Relaxed structures from a DFT study of a vacancy of N at the 180° domain wall on (10-10) in wurtzite AlN

They can include metastable forms and reference structures, such as a clean host or a free molecule. Learned potentials proposed many of the starting structures, and made any amorphous part.

The defect with the wall at one place (Al108N107, charge +1), relaxed in r2SCAN+rVV10:
215
Lattice="9.9454 0 0 0 9.3111 0 -0.0006 1.5534 24.2525" pbc="T T T"
N 2.71 2.243 0.936
Al 4.63 2.243 0.946
N 7.683 2.243 0.936
Al 9.603 2.243 0.945
N 2.709 5.346 0.935
Al 4.63 5.346 0.945
N 7.683 5.346 0.935
Al 9.603 5.346 0.945
N 2.71 8.45 0.936
Al 4.63 8.45 0.946
N 7.683 8.45 0.936
Al 9.603 8.45 0.945
N 0.241 0.691 1.81
Al 2.128 0.691 1.801
N 5.213 0.691 1.811
Al 7.101 0.691 1.801
N 0.241 3.795 1.81
Al 2.128 3.795 1.801
N 5.213 3.795 1.81
Al 7.101 3.795 1.801
N 0.24 6.898 1.81
Al 2.128 6.898 1.801
N 5.213 6.898 1.81
Al 7.101 6.898 1.801
N 2.72 0.691 3.6
Al 4.616 0.691 3.607
N 7.693 0.691 3.6
Al 9.589 0.691 3.607
N 2.72 3.795 3.6
Al 4.616 3.795 3.607
N 7.693 3.795 3.6
Al 9.589 3.795 3.607
N 2.72 6.898 3.6
Al 4.616 6.898 3.607
N 7.693 6.898 3.6
Al 9.589 6.898 3.607
N 0.234 2.243 4.497
Al 2.13 2.243 4.487
N 5.206 2.243 4.497
Al 7.102 2.243 4.487
N 0.234 5.347 4.497
Al 2.13 5.347 4.487
N 5.206 5.347 4.497
Al 7.103 5.347 4.487
N 0.234 8.45 4.497
Al 2.13 8.45 4.487
N 5.206 8.45 4.497
Al 7.102 8.45 4.487
N 2.726 2.243 6.287
Al 4.614 2.243 6.293
N 7.699 2.243 6.286
Al 9.586 2.243 6.293
N 2.726 5.347 6.287
Al 4.614 5.347 6.293
N 7.699 5.347 6.286
Al 9.586 5.347 6.293
N 2.726 8.45 6.287
Al 4.614 8.45 6.293
N 7.699 8.45 6.286
Al 9.586 8.45 6.293
Al 2.143 0.691 7.148
Al 7.115 0.691 7.148
Al 2.143 3.795 7.148
Al 7.115 3.795 7.148
Al 7.115 6.899 7.149
N 0.222 0.691 7.161
N 5.195 0.691 7.161
N 0.222 3.795 7.161
N 5.195 3.795 7.161
N 0.222 6.899 7.163
Al 2.143 6.899 7.15
N 5.195 6.899 7.161
Al 0.322 0.691 9.031
N 2.24 0.691 9.035
Al 5.294 0.691 9.032
N 7.214 0.691 9.034
Al 0.322 3.795 9.031
N 2.24 3.795 9.035
Al 5.294 3.796 9.032
N 7.214 3.796 9.034
Al 0.321 6.899 9.034
N 2.24 6.899 9.037
Al 5.294 6.899 9.032
N 7.214 6.899 9.035
Al 2.825 2.243 9.885
N 4.712 2.243 9.909
Al 7.795 2.243 9.885
N 9.684 2.243 9.911
Al 2.824 5.347 9.889
N 4.712 5.347 9.91
Al 7.795 5.347 9.888
N 9.684 5.345 9.913
Al 2.824 8.451 9.889
N 4.712 8.451 9.91
Al 7.795 8.451 9.888
N 9.684 8.452 9.913
Al 0.346 2.243 11.687
N 2.236 2.244 11.697
Al 5.312 2.244 11.692
N 7.207 2.244 11.697
N 2.234 5.345 11.701
Al 5.313 5.349 11.693
N 7.209 5.346 11.699
Al 0.342 5.352 11.691
Al 0.342 8.446 11.692
Al 5.313 8.449 11.693
N 2.234 8.453 11.701
N 7.209 8.452 11.699
Al 2.827 3.794 12.577
N 4.724 3.795 12.596
Al 7.792 3.794 12.574
N 9.693 3.787 12.6
Al 2.826 6.899 12.585
N 4.724 6.899 12.593
Al 7.795 6.899 12.584
N 9.695 6.899 12.597
Al 2.827 10.004 12.578
N 4.724 10.003 12.596
Al 7.793 10.004 12.574
N 9.693 10.011 12.6
Al 0.352 3.835 14.359
N 2.228 3.787 14.389
Al 5.309 3.8 14.378
N 7.227 3.795 14.384
Al 0.344 6.899 14.377
N 2.236 6.899 14.386
Al 5.313 6.899 14.378
N 7.213 6.899 14.384
Al 0.351 9.966 14.361
N 2.228 10.011 14.389
Al 5.309 9.998 14.378
N 7.226 10.004 14.383
Al 2.836 2.244 15.278
N 4.735 2.244 15.279
Al 7.72 2.244 15.277
N 4.726 5.345 15.277
N 9.695 5.34 15.284
Al 2.83 5.352 15.284
Al 7.794 5.354 15.285
Al 2.83 8.446 15.284
Al 7.794 8.444 15.285
N 4.726 8.453 15.277
N 9.695 8.458 15.284
Al 0.355 2.243 17.125
N 2.229 2.244 17.059
Al 5.309 2.244 17.078
N 7.227 2.244 17.066
N 2.239 5.348 17.069
Al 5.312 5.349 17.075
N 7.21 5.348 17.069
Al 0.346 5.354 17.078
Al 0.346 8.445 17.078
Al 5.312 8.449 17.075
N 2.239 8.451 17.069
N 7.21 8.451 17.069
Al 2.83 3.803 17.972
N 4.726 3.793 17.962
Al 7.794 3.805 17.974
N 9.694 3.795 17.953
Al 2.829 6.899 17.974
N 4.724 6.899 17.964
Al 7.796 6.899 17.973
N 9.695 6.899 17.962
Al 2.831 9.996 17.972
N 4.726 10.006 17.962
Al 7.794 9.994 17.974
N 9.694 10.004 17.953
Al 0.339 3.797 19.773
N 2.234 3.795 19.751
Al 5.309 3.796 19.768
N 7.209 3.795 19.753
Al 0.337 6.9 19.766
N 2.235 6.9 19.755
Al 5.309 6.9 19.766
N 7.208 6.9 19.756
Al 0.339 10.002 19.773
N 2.234 10.005 19.751
Al 5.309 10.003 19.768
N 7.209 10.004 19.753
N 9.693 2.244 20.647
N 9.692 5.347 20.648
N 9.692 8.452 20.648
Al 2.827 2.244 20.655
N 4.721 2.244 20.651
Al 7.797 2.244 20.655
Al 2.826 5.348 20.655
N 4.721 5.347 20.651
Al 7.796 5.349 20.655
Al 2.826 8.451 20.655
N 4.721 8.452 20.651
Al 7.796 8.451 20.655
N 2.225 2.244 22.439
N 7.198 2.244 22.439
N 2.224 5.347 22.439
N 7.198 5.348 22.44
N 2.224 8.452 22.439
N 7.198 8.452 22.44
Al 0.337 2.244 22.459
Al 5.31 2.244 22.459
Al 0.337 5.348 22.458
Al 5.309 5.348 22.459
Al 0.337 8.452 22.458
Al 5.309 8.452 22.459
Al 2.808 3.796 23.315
N 4.727 3.796 23.315
Al 7.78 3.796 23.315
N 9.7 3.796 23.313
Al 2.807 6.9 23.314
N 4.727 6.9 23.314
Al 7.78 6.9 23.315
N 9.699 6.9 23.313
Al 2.808 10.004 23.315
N 4.727 10.004 23.315
Al 7.78 10.003 23.315
N 9.7 10.004 23.313

The defect with the wall at one place (Al108N107, charge +1), relaxed in r2SCAN+rVV10:
215
Lattice="9.9454 0 0 0 9.3111 0 -0.0006 1.5534 24.2525" pbc="T T T"
N 2.726 2.242 0.943
Al 4.646 2.242 0.941
N 7.701 2.242 0.946
Al 9.62 2.242 0.942
N 2.726 5.345 0.942
Al 4.646 5.345 0.94
N 7.7 5.345 0.943
Al 9.619 5.346 0.94
N 2.726 8.45 0.942
Al 4.646 8.45 0.94
N 7.7 8.45 0.943
Al 9.619 8.449 0.94
N 0.256 0.688 1.822
Al 2.144 0.69 1.796
N 5.228 0.69 1.819
Al 7.115 0.69 1.797
N 0.256 3.795 1.821
Al 2.144 3.794 1.796
N 5.228 3.794 1.819
Al 7.115 3.794 1.797
N 0.256 6.897 1.82
Al 2.144 6.897 1.793
N 5.227 6.897 1.818
Al 7.114 6.897 1.793
N 2.729 0.689 3.607
Al 4.626 0.692 3.602
N 7.704 0.688 3.61
Al 9.596 0.695 3.6
N 2.729 3.795 3.607
Al 4.626 3.792 3.602
N 7.704 3.796 3.61
Al 9.596 3.789 3.6
N 2.731 6.898 3.605
Al 4.627 6.898 3.601
N 7.702 6.897 3.606
Al 9.592 6.897 3.595
N 0.243 2.242 4.506
Al 2.144 2.242 4.493
N 5.214 2.242 4.502
Al 7.112 2.242 4.493
Al 2.146 5.347 4.483
N 5.214 5.346 4.505
Al 7.111 5.347 4.486
N 0.245 5.354 4.509
N 0.245 8.441 4.509
Al 2.146 8.448 4.483
N 5.214 8.449 4.505
Al 7.111 8.448 4.486
N 2.724 2.242 6.293
Al 4.625 2.242 6.288
N 7.701 2.242 6.295
Al 9.593 2.242 6.286
N 2.71 5.347 6.293
Al 4.628 5.341 6.287
Al 9.586 5.306 6.269
N 7.709 5.354 6.298
N 2.71 8.449 6.292
N 7.709 8.441 6.298
Al 4.628 8.454 6.287
Al 9.586 8.489 6.269
N 0.242 0.684 7.194
Al 2.143 0.698 7.194
N 5.211 0.688 7.186
Al 7.107 0.695 7.194
N 0.242 3.801 7.194
Al 2.143 3.787 7.194
N 5.211 3.796 7.186
Al 7.107 3.789 7.194
Al 2.216 6.898 7.187
N 5.201 6.898 7.188
Al 7.1 6.898 7.188
N 2.727 0.691 8.978
Al 4.626 0.692 8.985
N 7.698 0.691 8.979
Al 9.591 0.697 8.989
N 2.727 3.794 8.978
Al 4.626 3.792 8.984
N 7.698 3.794 8.978
Al 9.591 3.788 8.989
N 2.71 6.898 8.976
Al 4.628 6.898 8.988
N 7.708 6.898 8.968
Al 9.583 6.898 9.034
N 0.243 2.243 9.873
Al 2.142 2.243 9.883
N 5.213 2.243 9.874
Al 7.109 2.243 9.884
N 0.244 5.347 9.863
Al 2.143 5.337 9.884
N 5.212 5.349 9.872
Al 7.107 5.339 9.882
N 0.244 8.449 9.863
N 5.212 8.447 9.872
Al 2.143 8.459 9.884
Al 7.107 8.457 9.882
N 2.731 2.243 11.666
Al 4.63 2.243 11.677
N 7.704 2.243 11.665
Al 9.601 2.243 11.677
N 2.729 5.347 11.663
Al 4.629 5.346 11.678
N 7.704 5.347 11.661
Al 9.6 5.345 11.683
N 2.729 8.449 11.663
Al 4.629 8.45 11.678
N 7.704 8.449 11.661
Al 9.6 8.451 11.683
N 0.247 3.795 12.558
Al 2.143 3.794 12.566
N 5.218 3.795 12.561
Al 7.113 3.794 12.565
N 0.245 6.898 12.558
Al 2.142 6.898 12.565
N 5.218 6.898 12.561
Al 7.111 6.898 12.565
N 0.247 10.001 12.558
Al 2.143 10.003 12.566
N 5.218 10.001 12.561
Al 7.113 10.002 12.565
N 2.742 3.795 14.35
N 7.715 3.795 14.349
N 2.742 6.898 14.349
N 7.715 6.898 14.348
N 2.742 10.002 14.35
N 7.715 10.002 14.349
Al 4.63 3.795 14.369
Al 9.603 3.795 14.369
Al 4.63 6.898 14.37
Al 9.602 6.898 14.37
Al 4.63 10.002 14.369
Al 9.603 10.002 14.369
N 0.241 2.243 15.223
Al 2.161 2.243 15.225
N 5.213 2.243 15.224
Al 7.133 2.243 15.224
N 0.241 5.347 15.223
Al 2.16 5.346 15.225
N 5.213 5.347 15.225
Al 7.132 5.346 15.225
N 0.24 8.45 15.223
N 5.213 8.45 15.225
Al 7.132 8.45 15.225
Al 2.16 8.45 15.225
Al 0.339 2.243 17.107
N 2.259 2.243 17.098
Al 5.312 2.243 17.108
N 7.232 2.243 17.098
Al 0.339 5.347 17.108
N 2.259 5.347 17.098
Al 5.312 5.347 17.108
N 7.232 5.347 17.098
Al 0.339 8.45 17.108
N 2.259 8.45 17.098
Al 5.311 8.45 17.108
N 7.232 8.45 17.098
Al 2.841 3.795 17.963
N 4.728 3.795 17.972
Al 7.813 3.795 17.963
N 9.701 3.795 17.972
Al 2.841 6.899 17.963
N 4.728 6.899 17.973
Al 7.813 6.899 17.963
N 9.701 6.899 17.972
Al 2.841 10.002 17.963
N 4.728 10.002 17.972
Al 7.813 10.002 17.963
N 9.701 10.002 17.972
Al 0.353 3.795 19.769
N 2.249 3.795 19.761
Al 5.325 3.795 19.769
N 7.222 3.795 19.762
Al 0.353 6.899 19.769
N 2.249 6.899 19.762
Al 5.325 6.899 19.769
N 7.222 6.899 19.762
Al 0.353 10.002 19.769
N 2.249 10.002 19.761
Al 5.325 10.002 19.769
N 7.222 10.003 19.762
Al 2.839 2.243 20.648
Al 7.812 2.243 20.649
Al 2.839 5.347 20.648
Al 7.812 5.347 20.649
Al 2.839 8.451 20.648
Al 7.812 8.451 20.648
N 4.736 2.243 20.659
N 9.708 2.243 20.659
N 4.736 5.347 20.659
N 9.708 5.347 20.659
N 4.735 8.451 20.659
N 9.708 8.451 20.659
N 2.242 2.244 22.447
N 7.215 2.244 22.448
N 2.242 5.347 22.447
N 7.215 5.347 22.448
N 2.242 8.451 22.447
N 7.215 8.451 22.448
Al 0.355 2.243 22.454
Al 5.327 2.244 22.454
Al 0.355 5.347 22.454
Al 5.327 5.347 22.454
Al 0.355 8.451 22.454
Al 5.327 8.451 22.454
Al 2.826 3.795 23.309
N 4.746 3.795 23.323
Al 7.798 3.795 23.311
N 9.719 3.795 23.324
Al 2.826 6.899 23.309
N 4.746 6.899 23.322
Al 7.798 6.899 23.309
N 9.719 6.899 23.323
Al 2.826 10.003 23.309
N 4.746 10.003 23.322
Al 7.798 10.003 23.309
N 9.719 10.003 23.323

The defect with the wall at one place (Al108N107, charge +1), relaxed in r2SCAN+rVV10:
215
Lattice="9.9454 0 0 0 9.3111 0 -0.0006 1.5534 24.2525" pbc="T T T"
N 2.709 2.242 0.938
Al 4.629 2.242 0.943
N 7.682 2.242 0.938
Al 9.602 2.242 0.943
N 2.709 5.346 0.938
Al 4.629 5.346 0.943
N 7.682 5.346 0.938
Al 9.602 5.346 0.943
N 2.709 8.45 0.938
Al 4.629 8.45 0.944
N 7.682 8.45 0.938
Al 9.602 8.45 0.944
N 0.24 0.691 1.812
Al 2.127 0.691 1.799
N 5.212 0.691 1.812
Al 7.1 0.691 1.798
N 0.239 3.794 1.813
Al 2.127 3.794 1.799
N 5.212 3.794 1.812
Al 7.1 3.794 1.798
N 0.239 6.898 1.813
Al 2.127 6.898 1.799
N 5.212 6.898 1.812
Al 7.1 6.898 1.798
N 2.719 0.691 3.602
Al 4.615 0.691 3.604
N 7.691 0.691 3.601
Al 9.588 0.691 3.604
N 2.719 3.795 3.602
Al 4.615 3.795 3.605
N 7.691 3.795 3.602
Al 9.587 3.795 3.605
N 2.719 6.898 3.602
Al 4.615 6.898 3.605
N 7.691 6.898 3.602
Al 9.588 6.898 3.605
N 0.232 2.243 4.499
Al 2.128 2.243 4.484
N 5.205 2.243 4.498
Al 7.101 2.243 4.483
N 0.232 5.346 4.501
Al 2.128 5.346 4.485
N 5.204 5.346 4.499
Al 7.101 5.346 4.484
Al 2.128 8.45 4.484
Al 7.101 8.45 4.483
N 0.232 8.45 4.499
N 5.205 8.45 4.498
N 2.725 2.244 6.287
Al 4.613 2.244 6.29
N 7.698 2.243 6.287
Al 9.585 2.243 6.29
N 2.724 5.347 6.29
Al 4.612 5.347 6.292
N 7.698 5.347 6.288
Al 9.584 5.347 6.292
N 2.725 8.45 6.287
Al 4.613 8.45 6.29
N 7.697 8.451 6.287
Al 9.585 8.451 6.29
Al 2.144 0.691 7.143
Al 7.112 0.691 7.143
Al 2.142 3.795 7.147
Al 7.114 3.795 7.145
Al 2.142 6.899 7.147
Al 7.114 6.899 7.145
N 0.221 0.691 7.163
N 5.192 0.691 7.162
N 0.22 3.794 7.166
N 5.194 3.795 7.163
N 0.22 6.9 7.166
N 5.194 6.899 7.163
Al 0.329 0.692 9.027
N 2.243 0.692 9.033
Al 5.294 0.692 9.03
N 7.215 0.692 9.033
Al 0.323 3.8 9.031
N 2.239 3.794 9.039
Al 5.295 3.797 9.031
N 7.217 3.795 9.034
Al 0.323 6.895 9.031
N 2.239 6.901 9.039
Al 5.295 6.897 9.031
N 7.217 6.9 9.034
Al 2.829 2.242 9.883
N 4.715 2.244 9.911
Al 7.795 2.243 9.88
N 9.685 2.235 9.917
Al 2.828 5.347 9.891
N 4.715 5.347 9.909
Al 7.796 5.347 9.89
N 9.686 5.347 9.914
Al 2.829 8.452 9.883
N 4.715 8.451 9.912
Al 7.795 8.452 9.88
N 9.685 8.459 9.917
N 2.229 2.235 11.701
Al 5.311 2.249 11.695
N 7.226 2.243 11.695
Al 0.354 2.279 11.678
Al 0.346 5.347 11.694
N 2.236 5.347 11.698
Al 5.315 5.347 11.695
N 7.213 5.347 11.697
Al 0.354 8.415 11.678
Al 5.311 8.446 11.695
N 2.229 8.459 11.701
N 7.226 8.451 11.695
Al 2.829 3.8 12.595
N 4.727 3.793 12.59
Al 7.794 3.802 12.596
N 9.695 3.787 12.597
Al 2.829 6.894 12.595
N 4.727 6.901 12.59
Al 7.794 6.892 12.596
N 9.695 6.906 12.597
Al 2.837 10.003 12.589
N 4.737 10.003 12.591
Al 7.715 10.003 12.588
Al 0.348 3.801 14.392
N 2.241 3.795 14.382
Al 5.313 3.797 14.388
N 7.212 3.795 14.381
Al 0.348 6.892 14.392
N 2.241 6.899 14.382
Al 5.313 6.897 14.388
N 7.212 6.899 14.381
Al 0.358 10.002 14.439
N 2.232 10.003 14.372
Al 5.311 10.002 14.392
N 7.229 10.003 14.379
N 4.728 2.24 15.275
N 9.696 2.242 15.266
Al 2.832 2.251 15.286
Al 7.796 2.252 15.287
Al 2.83 5.347 15.287
N 4.726 5.347 15.277
Al 7.796 5.347 15.287
N 9.696 5.347 15.276
Al 2.832 8.443 15.286
Al 7.795 8.441 15.287
N 4.728 8.454 15.276
N 9.696 8.451 15.266
Al 0.341 2.244 17.085
N 2.236 2.242 17.064
Al 5.312 2.243 17.08
N 7.211 2.243 17.066
Al 0.34 5.347 17.079
N 2.236 5.347 17.068
Al 5.311 5.347 17.079
N 7.209 5.347 17.069
Al 0.342 8.45 17.085
N 2.236 8.452 17.064
Al 5.312 8.451 17.081
N 7.211 8.451 17.066
Al 2.825 3.796 17.973
N 4.722 3.795 17.964
Al 7.795 3.796 17.973
N 9.694 3.794 17.961
Al 2.825 6.898 17.973
N 4.722 6.899 17.964
Al 7.795 6.898 17.973
N 9.694 6.9 17.961
Al 2.826 10.003 17.973
N 4.723 10.003 17.964
Al 7.796 10.003 17.973
N 9.695 10.002 17.96
Al 0.334 3.795 19.766
N 2.233 3.795 19.755
Al 5.307 3.795 19.767
N 7.206 3.795 19.756
Al 0.334 6.899 19.766
N 2.232 6.899 19.755
Al 5.307 6.899 19.767
N 7.206 6.899 19.756
Al 0.335 10.003 19.767
N 2.233 10.003 19.755
Al 5.307 10.003 19.767
N 7.206 10.003 19.756
Al 2.824 2.243 20.654
N 4.719 2.243 20.653
Al 7.796 2.243 20.654
N 9.691 2.243 20.652
Al 2.823 5.347 20.653
N 4.718 5.347 20.653
Al 7.796 5.347 20.654
N 9.691 5.347 20.651
Al 2.824 8.451 20.654
N 4.719 8.451 20.653
Al 7.796 8.451 20.654
N 9.691 8.451 20.652
N 2.224 2.244 22.442
N 7.196 2.244 22.442
N 2.224 5.347 22.442
N 7.197 5.347 22.442
N 2.224 8.451 22.442
N 7.197 8.451 22.442
Al 0.336 2.244 22.457
Al 5.309 2.244 22.457
Al 0.336 5.347 22.456
Al 5.308 5.347 22.457
Al 0.336 8.451 22.457
Al 5.309 8.451 22.457
Al 2.807 3.796 23.313
N 4.726 3.795 23.317
Al 7.779 3.795 23.313
N 9.699 3.796 23.316
Al 2.807 6.899 23.313
N 4.726 6.899 23.317
Al 7.779 6.899 23.313
N 9.699 6.899 23.316
Al 2.807 10.003 23.313
N 4.727 10.003 23.317
Al 7.78 10.003 23.313
N 9.699 10.003 23.317

The defect with the wall at one place (Al108N107, charge +1), relaxed in r2SCAN+rVV10:
215
Lattice="9.9454 0 0 0 9.3111 0 -0.0006 1.5534 24.2525" pbc="T T T"
N 2.712 2.243 0.938
Al 4.632 2.243 0.943
N 7.684 2.243 0.937
Al 9.604 2.243 0.943
N 2.712 5.346 0.938
Al 4.632 5.346 0.943
N 7.684 5.346 0.937
Al 9.604 5.346 0.943
N 2.712 8.45 0.938
Al 4.632 8.45 0.943
N 7.684 8.45 0.937
Al 9.604 8.45 0.943
N 0.242 0.691 1.812
Al 2.13 0.691 1.8
N 5.215 0.691 1.812
Al 7.103 0.691 1.799
N 0.242 3.795 1.812
Al 2.13 3.795 1.8
N 5.215 3.794 1.813
Al 7.103 3.794 1.799
N 0.242 6.898 1.812
Al 2.13 6.898 1.8
N 5.215 6.898 1.813
Al 7.103 6.898 1.799
N 2.721 0.691 3.602
Al 4.617 0.691 3.603
N 7.694 0.691 3.601
Al 9.589 0.691 3.603
N 2.721 3.795 3.603
Al 4.617 3.795 3.604
N 7.694 3.795 3.601
Al 9.589 3.795 3.603
N 2.721 6.898 3.603
Al 4.617 6.898 3.604
N 7.694 6.898 3.601
Al 9.589 6.898 3.603
N 0.235 2.243 4.498
Al 2.134 2.243 4.49
N 5.207 2.243 4.498
Al 7.106 2.243 4.487
N 0.235 5.346 4.5
Al 2.134 5.346 4.492
N 5.207 5.346 4.5
Al 7.106 5.346 4.488
N 0.235 8.45 4.498
Al 2.134 8.45 4.49
N 5.207 8.45 4.498
Al 7.106 8.45 4.487
N 2.72 2.243 6.292
Al 4.619 2.243 6.285
N 7.693 2.243 6.289
Al 9.592 2.243 6.284
N 2.72 5.346 6.295
Al 4.619 5.346 6.287
N 7.694 5.346 6.29
Al 9.592 5.346 6.286
N 2.72 8.45 6.292
Al 4.619 8.45 6.285
N 7.693 8.449 6.289
Al 9.592 8.45 6.284
N 0.235 0.691 7.187
Al 2.131 0.691 7.171
N 5.204 0.691 7.189
Al 7.098 0.691 7.164
N 0.234 3.793 7.191
Al 2.129 3.794 7.175
N 5.205 3.794 7.189
Al 7.1 3.795 7.168
N 0.234 6.899 7.191
Al 2.129 6.899 7.175
N 5.205 6.899 7.189
Al 7.1 6.897 7.168
N 2.727 0.691 8.98
Al 4.618 0.691 8.978
N 7.697 0.691 8.967
Al 9.58 0.691 8.966
N 2.723 3.79 8.983
Al 4.614 3.795 8.979
N 7.698 3.797 8.973
Al 9.582 3.8 8.976
N 2.723 6.903 8.983
Al 4.614 6.898 8.979
N 7.698 6.896 8.973
Al 9.582 6.893 8.976
Al 2.14 2.238 9.836
Al 7.118 2.244 9.82
Al 2.145 5.347 9.839
N 5.192 5.347 9.85
Al 7.111 5.347 9.833
Al 7.118 8.45 9.82
Al 2.14 8.455 9.836
N 0.213 2.236 9.854
N 5.201 2.243 9.854
N 0.221 5.346 9.854
N 0.213 8.457 9.854
N 5.201 8.45 9.854
N 2.214 2.232 11.734
Al 5.3 2.246 11.719
N 7.247 2.241 11.712
Al 0.31 2.264 11.711
Al 0.324 5.347 11.722
N 2.239 5.347 11.726
Al 5.291 5.347 11.72
N 7.214 5.347 11.719
Al 0.31 8.43 11.711
Al 5.3 8.448 11.719
N 2.214 8.462 11.734
N 7.247 8.453 11.712
Al 2.823 3.796 12.589
N 4.713 3.789 12.59
Al 7.793 3.805 12.589
N 9.681 3.789 12.603
Al 2.823 6.897 12.589
N 4.713 6.904 12.59
Al 7.793 6.889 12.589
N 9.681 6.905 12.603
Al 2.832 10.002 12.585
N 4.724 10.002 12.591
Al 7.743 10.002 12.577
Al 0.348 3.802 14.396
N 2.238 3.795 14.384
Al 5.312 3.797 14.39
N 7.207 3.795 14.38
Al 0.348 6.892 14.396
N 2.238 6.899 14.383
Al 5.312 6.897 14.39
N 7.207 6.899 14.38
N 2.234 10.003 14.377
Al 5.315 10.003 14.391
N 7.233 10.003 14.37
Al 0.368 10.002 14.466
N 4.728 2.239 15.274
N 9.694 2.244 15.268
Al 2.832 2.252 15.286
Al 7.792 2.253 15.284
Al 2.826 5.347 15.286
N 4.723 5.347 15.275
Al 7.793 5.347 15.284
N 9.694 5.347 15.277
Al 2.832 8.442 15.286
Al 7.792 8.442 15.284
N 4.728 8.455 15.274
N 9.694 8.45 15.268
Al 0.341 2.246 17.088
N 2.236 2.243 17.065
Al 5.312 2.243 17.08
N 7.211 2.242 17.064
Al 0.339 5.347 17.079
N 2.236 5.347 17.069
Al 5.311 5.347 17.078
N 7.208 5.347 17.068
Al 0.342 8.448 17.089
N 2.236 8.452 17.065
Al 5.312 8.451 17.08
N 7.211 8.452 17.064
Al 2.825 3.796 17.973
N 4.722 3.795 17.963
Al 7.794 3.796 17.972
N 9.693 3.795 17.962
Al 2.825 6.898 17.973
N 4.722 6.9 17.963
Al 7.794 6.898 17.972
N 9.693 6.899 17.962
Al 2.826 10.003 17.973
N 4.723 10.003 17.964
Al 7.796 10.003 17.972
N 9.695 10.003 17.961
Al 0.335 3.796 19.767
N 2.233 3.795 19.756
Al 5.307 3.796 19.766
N 7.206 3.795 19.755
Al 0.335 6.899 19.767
N 2.233 6.9 19.756
Al 5.307 6.899 19.766
N 7.206 6.9 19.755
Al 0.336 10.003 19.767
N 2.234 10.003 19.755
Al 5.308 10.003 19.767
N 7.207 10.003 19.755
Al 2.825 2.244 20.654
N 4.72 2.244 20.652
Al 7.797 2.244 20.653
N 9.692 2.244 20.651
Al 2.825 5.348 20.653
N 4.72 5.348 20.652
Al 7.797 5.347 20.653
N 9.692 5.347 20.651
Al 2.825 8.451 20.654
N 4.72 8.451 20.652
Al 7.797 8.451 20.653
N 9.692 8.451 20.651
N 2.226 2.244 22.442
N 7.198 2.244 22.442
N 2.225 5.348 22.442
N 7.198 5.348 22.441
N 2.226 8.451 22.442
N 7.198 8.451 22.442
Al 0.338 2.244 22.457
Al 5.31 2.244 22.457
Al 0.338 5.348 22.456
Al 5.31 5.348 22.456
Al 0.338 8.451 22.456
Al 5.31 8.451 22.457
Al 2.809 3.796 23.313
N 4.729 3.796 23.316
Al 7.781 3.796 23.313
N 9.701 3.796 23.316
Al 2.809 6.899 23.313
N 4.729 6.899 23.316
Al 7.781 6.899 23.313
N 9.701 6.899 23.316
Al 2.809 10.003 23.314
N 4.729 10.003 23.317
Al 7.781 10.003 23.313
N 9.701 10.003 23.316
